Relaxed point defects in In2C3N6 (R-3c)

Each is one defect in a periodic cell, named by the atoms that it adds and removes. Nearby atoms may have rearranged, and its site needn't be the most stable one. Unless it was free, the lattice is the bulk crystal's, which may come from another functional.

Sn in place of one In atom (C18In11N36Sn, charge +1), loosely relaxed in r2SCAN:
66
Lattice="-3.0472 -1.7593 -9.6385 -9.1416 -5.2779 0 -9.1416 5.2779 0" pbc="T T T"
In -12.187 -3.517 -9.557
Sn -15.237 1.757 -9.553
In -9.143 1.759 -9.561
N -7.907 -3.811 -8.453
N -10.919 -4.921 -8.38
N -14.037 -3.913 -8.405
N -5.46 -1.804 -8.435
N -17.637 -1.734 -8.42
N -11.591 -1.727 -8.404
N -7.909 0.307 -8.429
N -14.068 0.355 -8.437
N -11.011 1.422 -8.402
C -8.168 -3.64 -7.258
C -10.967 -5.256 -7.204
C -14.301 -3.71 -7.226
C -5.171 -1.659 -7.245
C -17.359 -1.603 -7.234
C -11.284 -1.603 -7.225
C -14.09 0.038 -7.244
C -7.941 -0.008 -7.245
C -11.273 1.6 -7.22
N -8.491 -3.53 -6.093
N -4.906 -1.431 -6.079
N -14.027 -0.299 -6.078
N -7.915 -0.324 -6.063
N -10.954 -5.584 -6.022
N -14.589 -3.559 -6.046
N -17.105 -1.424 -6.049
N -11.011 -1.435 -6.044
N -11.568 1.727 -6.036
In -15.241 -1.772 -4.916
In -9.144 -1.751 -4.906
In -12.18 3.517 -4.921
In -18.265 0.006 -4.744
In -12.179 -0.012 -4.742
In -6.115 -0.002 -4.744
N -9.767 -3.491 -3.606
N -7.314 -1.466 -3.604
N -13.42 -1.442 -3.619
N -4.252 -0.379 -3.552
N -16.411 -0.333 -3.605
N -10.319 -0.33 -3.594
N -6.732 1.78 -3.589
N -12.8 1.783 -3.545
N -10.373 3.856 -3.537
C -10.059 -3.367 -2.423
C -13.391 -1.781 -2.442
C -7.287 -1.773 -2.419
C -10.07 -0.151 -2.409
C -3.976 -0.223 -2.378
C -16.14 -0.146 -2.426
C -13.059 1.94 -2.368
C -7.036 1.926 -2.413
C -10.382 3.552 -2.361
N -13.429 -2.12 -1.267
N -10.319 -3.195 -1.238
N -7.316 -2.08 -1.233
N -3.655 -0.091 -1.193
N -15.837 -0.014 -1.247
N -9.796 -0.019 -1.223
N -13.321 2.15 -1.18
N -7.307 2.13 -1.236
N -10.434 3.219 -1.173
In -12.186 -3.505 -0.091
In -15.242 1.753 -0.081
In -9.139 1.752 -0.075

Sn in place of one In atom (C18In11N36Sn, charge -1), relaxed in r2SCAN:
66
Lattice="-3.0472 -1.7593 -9.6385 -9.1416 -5.2779 0 -9.1416 5.2779 0" pbc="T T T"
In -12.19 -3.524 -9.566
In -9.147 1.759 -9.551
N -11.037 -5.014 -8.447
N -8.033 -3.969 -8.395
N -14.067 -3.752 -8.438
N -17.692 -1.757 -8.393
N -11.468 -1.783 -8.418
N -5.52 -1.612 -8.409
N -13.866 0.295 -8.405
N -7.912 0.377 -8.368
N -10.974 1.393 -8.414
C -11.045 -5.294 -7.253
C -8.268 -3.729 -7.224
C -14.325 -3.607 -7.25
C -17.371 -1.615 -7.223
C -11.218 -1.631 -7.231
C -5.193 -1.534 -7.235
C -13.961 -0.035 -7.236
C -7.946 0.04 -7.196
C -11.241 1.591 -7.236
N -11.001 -5.58 -6.068
N -14.619 -3.507 -6.068
N -17.084 -1.42 -6.051
N -11.534 1.74 -6.061
N -8.502 -3.543 -6.029
N -10.987 -1.431 -6.045
N -4.911 -1.437 -6.045
N -14.012 -0.333 -6.044
N -7.921 -0.295 -6.017
In -9.126 -1.761 -4.894
In -15.239 -1.741 -4.883
In -12.199 3.51 -4.853
In -9.164 -5.29 -4.767
In -12.192 0.007 -4.763
In -6.065 0.008 -4.762
N -4.183 -0.24 -3.68
N -12.908 1.759 -3.676
N -10.309 3.746 -3.706
N -9.78 -3.494 -3.585
N -13.408 -1.446 -3.583
N -7.309 -1.43 -3.591
N -16.436 -0.338 -3.586
N -10.328 -0.341 -3.592
N -6.712 1.785 -3.59
C -4.044 0.085 -2.496
C -13.274 1.727 -2.495
C -10.103 3.44 -2.526
C -10.077 -3.354 -2.407
C -7.288 -1.761 -2.413
C -13.383 -1.672 -2.38
C -16.247 -0.198 -2.385
C -10.053 -0.161 -2.414
C -6.931 1.863 -2.387
N -3.911 0.301 -1.311
N -13.54 1.748 -1.314
N -9.992 3.193 -1.347
N -10.342 -3.163 -1.228
N -7.329 -2.092 -1.236
N -13.393 -1.899 -1.178
N -16.043 -0.087 -1.185
N -9.746 -0.032 -1.236
N -7.13 1.972 -1.186
In -12.214 -3.424 -0.073
In -15.306 1.696 -0.081
In -9.045 1.724 -0.085
Sn -3.041 -1.752 -0.028

Sn in place of one In atom (C18In11N36Sn, atomic moments summing to 0.8 μB), relaxed in r2SCAN:
66
Lattice="-3.0472 -1.7593 -9.6385 -9.1416 -5.2779 0 -9.1416 5.2779 0" pbc="T T T"
In -12.189 -3.524 -9.571
Sn -15.232 1.758 -9.589
In -9.143 1.763 -9.566
N -10.967 -4.964 -8.417
N -7.965 -3.89 -8.422
N -14.057 -3.844 -8.435
N -17.644 -1.742 -8.421
N -11.539 -1.743 -8.421
N -5.497 -1.715 -8.419
N -13.968 0.335 -8.414
N -7.921 0.328 -8.413
N -11.001 1.428 -8.427
C -14.316 -3.662 -7.251
C -10.996 -5.275 -7.233
C -8.216 -3.684 -7.238
C -17.36 -1.605 -7.239
C -11.257 -1.611 -7.237
C -5.186 -1.597 -7.237
C -14.029 0.012 -7.233
C -7.947 0.013 -7.231
C -11.263 1.598 -7.242
N -14.601 -3.529 -6.069
N -8.496 -3.535 -6.057
N -17.102 -1.418 -6.057
N -11.001 -1.432 -6.054
N -4.909 -1.425 -6.059
N -14.028 -0.303 -6.051
N -11.558 1.723 -6.062
N -10.969 -5.587 -6.05
N -7.916 -0.304 -6.048
In -15.245 -1.755 -4.913
In -9.134 -1.75 -4.903
In -12.187 3.509 -4.9
In -18.289 -0.007 -4.751
In -12.19 -0.005 -4.752
In -6.084 0.008 -4.756
N -9.773 -3.493 -3.603
N -13.415 -1.456 -3.613
N -7.311 -1.437 -3.605
N -16.424 -0.335 -3.608
N -10.328 -0.337 -3.599
N -4.212 -0.308 -3.618
N -12.853 1.769 -3.608
N -6.728 1.788 -3.605
N -10.338 3.793 -3.626
C -10.066 -3.365 -2.422
C -13.389 -1.756 -2.427
C -7.286 -1.759 -2.424
C -16.173 -0.161 -2.423
C -10.065 -0.155 -2.418
C -3.989 -0.106 -2.43
C -13.142 1.865 -2.422
C -7.006 1.911 -2.42
C -10.282 3.497 -2.437
N -10.329 -3.187 -1.239
N -13.418 -2.057 -1.241
N -7.321 -2.081 -1.243
N -15.896 -0.035 -1.238
N -9.774 -0.022 -1.236
N -3.73 0.019 -1.236
N -13.382 2.032 -1.229
N -7.255 2.082 -1.234
N -10.309 3.206 -1.245
In -12.2 -3.495 -0.09
In -15.255 1.738 -0.093
In -9.114 1.754 -0.089
